Relaxed structures from a DFT study of a free-standing (001) film of 6 cation layers cut from anatase (I41/amd) TiO2; 2×2 cell, with 3 × (O replaced by 2 F) on each face per 57 Å² cell

They can include metastable forms, forms that only their symmetry keeps from distorting, and reference structures, such as a clean host or a free molecule. Many lattices were held, and may come from another functional. Learned potentials proposed many of the starting structures, and made any amorphous part.

A film (12 F, 42 O and 24 Ti atoms), relaxed in r2SCAN+rVV10:
78
Lattice="7.5494 0 0 0 7.5494 0 0 0 29.7" pbc="T T F"
F 3.767 3.668 6.99
F 7.545 4.097 7.112
F 7.54 7.288 7.144
F 3.776 1.778 8.629
F 7.538 1.905 8.598
O 3.765 5.788 8.557
Ti 3.769 3.985 8.717
Ti 7.544 3.802 8.842
Ti 7.543 0.02 8.871
Ti 3.769 7.502 9.121
O 1.88 3.773 9.229
O 5.66 3.784 9.228
F 0.003 5.69 9.167
O 1.845 0.068 9.326
O 5.694 0.057 9.327
O 3.77 3.828 10.822
O 7.544 3.647 10.865
O 3.77 7.454 10.94
O 7.544 0.12 10.963
Ti 1.902 3.754 11.22
Ti 5.637 3.756 11.221
Ti 1.818 7.548 11.344
Ti 5.72 7.546 11.347
O 1.975 1.885 11.69
O 5.564 1.884 11.687
O 1.816 5.65 11.664
O 5.723 5.651 11.671
O 1.901 3.768 13.247
O 5.644 3.768 13.245
O 1.866 7.543 13.277
O 5.678 7.543 13.281
Ti 1.883 5.63 13.647
Ti 1.893 1.904 13.667
Ti 5.654 1.907 13.664
Ti 5.663 5.63 13.657
O 3.773 5.656 14.046
O 3.771 1.88 14.077
O 7.548 1.906 14.056
O 7.547 5.628 14.06
O 5.66 1.909 15.64
O 5.659 5.631 15.644
O 1.886 5.657 15.623
O 1.884 1.881 15.654
Ti 7.544 1.907 16.043
Ti 0.004 5.63 16.036
Ti 3.765 5.633 16.033
Ti 3.775 1.907 16.053
O 3.791 7.544 16.423
O 7.529 7.544 16.419
O 0.014 3.769 16.455
O 3.758 3.77 16.453
O 3.839 1.887 18.036
O 7.482 1.887 18.029
O 0.091 5.653 18.013
O 3.682 5.653 18.01
Ti 3.837 7.539 18.356
Ti 7.485 7.541 18.352
Ti 0.024 3.781 18.479
Ti 3.759 3.784 18.48
O 5.661 7.42 18.737
O 1.886 0.083 18.759
O 5.661 3.89 18.835
O 1.887 3.71 18.878
O 3.811 7.472 20.374
O 7.511 7.48 20.373
F 5.655 1.849 20.535
O 3.777 3.764 20.471
O 7.545 3.756 20.472
Ti 1.886 0.035 20.578
Ti 5.661 7.519 20.828
Ti 5.661 3.737 20.859
Ti 1.887 3.553 20.983
O 1.889 1.75 21.142
F 5.665 5.633 21.099
F 1.882 5.76 21.072
F 5.665 0.249 22.555
F 5.661 3.443 22.589
F 1.89 3.869 22.71

A film (12 F, 42 O and 24 Ti atoms), relaxed in r2SCAN+rVV10:
78
Lattice="7.5494 0 0 0 7.5494 0 0 0 29.7" pbc="T T F"
F 3.765 3.691 6.988
F 7.538 0.251 7.128
F 7.543 3.554 7.103
F 3.781 1.781 8.597
O 3.76 5.8 8.569
Ti 3.769 4.004 8.716
F 0.01 5.7 8.657
Ti 7.544 3.803 8.839
Ti 7.544 0.042 8.866
F 7.531 1.913 9.11
Ti 3.77 7.524 9.118
O 1.876 3.823 9.229
O 5.663 3.842 9.228
O 1.845 0.038 9.323
O 5.695 0.016 9.324
O 3.77 3.756 10.812
O 3.77 0.002 10.939
O 7.545 3.859 10.871
O 7.545 7.467 10.956
Ti 1.898 3.781 11.22
Ti 5.634 3.783 11.22
Ti 1.819 0.004 11.342
Ti 5.721 0 11.346
O 1.855 1.896 11.673
O 5.685 1.895 11.668
O 1.933 5.662 11.68
O 5.608 5.662 11.688
O 1.906 3.777 13.247
O 5.638 3.777 13.245
O 1.865 0.007 13.276
O 5.681 0.006 13.28
Ti 1.885 1.914 13.663
Ti 5.661 1.917 13.659
Ti 1.891 5.641 13.652
Ti 5.657 5.64 13.662
O 3.772 1.887 14.06
O 7.549 1.921 14.065
O 7.547 5.637 14.052
O 3.774 5.67 14.064
O 1.886 1.893 15.649
O 5.66 1.919 15.634
O 5.661 5.642 15.65
O 1.886 5.669 15.629
Ti 3.777 1.916 16.046
Ti 7.545 1.919 16.046
Ti 0.006 5.642 16.035
Ti 3.767 5.643 16.042
O 3.792 0.006 16.425
O 7.529 0.006 16.42
O 0.013 3.78 16.456
O 3.757 3.779 16.454
O 3.842 1.898 18.031
O 7.482 1.898 18.031
O 0.092 5.664 18.012
O 3.682 5.664 18.017
Ti 3.839 0.003 18.358
Ti 7.486 0.002 18.354
Ti 0.015 3.793 18.48
Ti 3.75 3.792 18.482
O 5.662 7.429 18.739
O 1.887 0.097 18.761
O 5.662 3.901 18.836
O 1.886 3.719 18.88
O 3.812 7.49 20.376
O 7.512 7.484 20.374
F 5.665 1.858 20.536
O 3.777 3.766 20.472
O 7.545 3.772 20.473
Ti 1.887 0.047 20.58
Ti 5.663 7.528 20.83
Ti 5.662 3.746 20.86
Ti 1.887 3.563 20.985
O 1.884 1.761 21.146
F 5.657 5.642 21.102
F 1.889 5.771 21.07
F 5.671 0.259 22.557
F 5.662 3.452 22.59
F 1.891 3.882 22.712

A film (12 F, 42 O and 24 Ti atoms), relaxed in r2SCAN+rVV10:
78
Lattice="7.5494 0 0 0 7.5494 0 0 0 29.7" pbc="T T F"
F 3.775 7.398 6.983
F 7.543 7.472 6.995
F 3.769 4.024 7.113
O 7.547 1.989 8.617
Ti 3.775 0.102 8.7
Ti 7.548 0.201 8.721
F 0.004 5.576 8.654
O 3.778 1.895 8.783
Ti 3.775 3.703 8.838
Ti -0.001 3.738 9.147
F 3.772 5.72 9.101
O 1.89 0.018 9.311
O 5.659 0.013 9.313
O 1.901 3.82 9.358
O 5.649 3.826 9.357
O 0 0.001 10.902
F 3.775 0.045 10.987
O 0 3.745 10.97
O 3.775 3.738 11
Ti 1.962 3.774 11.323
Ti 5.587 3.777 11.324
Ti 1.787 7.545 11.252
Ti 5.762 7.544 11.255
O 1.893 1.868 11.69
O 5.656 1.868 11.687
O 1.909 5.68 11.681
O 5.64 5.681 11.688
O 5.686 -0.001 13.271
O 1.892 3.776 13.286
O 5.663 3.777 13.284
O 1.869 7.549 13.266
Ti 1.889 1.874 13.673
Ti 5.665 1.876 13.669
Ti 1.89 5.675 13.669
Ti 5.663 5.674 13.679
O 0.003 1.897 14.074
O 3.776 1.88 14.071
O 0.002 5.653 14.067
O 3.777 5.67 14.068
O 5.664 1.905 15.647
O 1.89 5.678 15.641
O 1.89 1.876 15.662
O 5.664 5.649 15.661
Ti 0.009 5.638 16.049
Ti -0.001 1.915 16.054
Ti 3.78 1.913 16.054
Ti 3.77 5.639 16.051
O 3.797 0.002 16.435
O 7.533 0.002 16.432
O 0.019 3.776 16.461
O 3.761 3.776 16.459
O 3.847 1.895 18.041
O 7.488 1.895 18.041
O 0.097 5.66 18.023
O 3.688 5.66 18.024
Ti 3.845 0.001 18.365
Ti 7.492 0 18.363
Ti 0.024 3.789 18.489
Ti 3.76 3.788 18.489
O 5.668 7.427 18.747
O 1.893 0.093 18.768
O 5.667 3.897 18.843
O 1.892 3.717 18.886
O 3.818 7.485 20.385
O 7.518 7.482 20.383
F 5.669 1.855 20.543
O 0.002 3.768 20.479
O 3.783 3.765 20.479
Ti 1.893 0.044 20.587
Ti 5.669 7.524 20.838
Ti 5.667 3.743 20.867
Ti 1.892 3.561 20.99
F 5.666 5.639 21.109
F 1.894 5.766 21.074
O 1.891 1.758 21.151
F 5.674 0.256 22.565
F 5.668 3.45 22.596
F 1.896 3.878 22.717
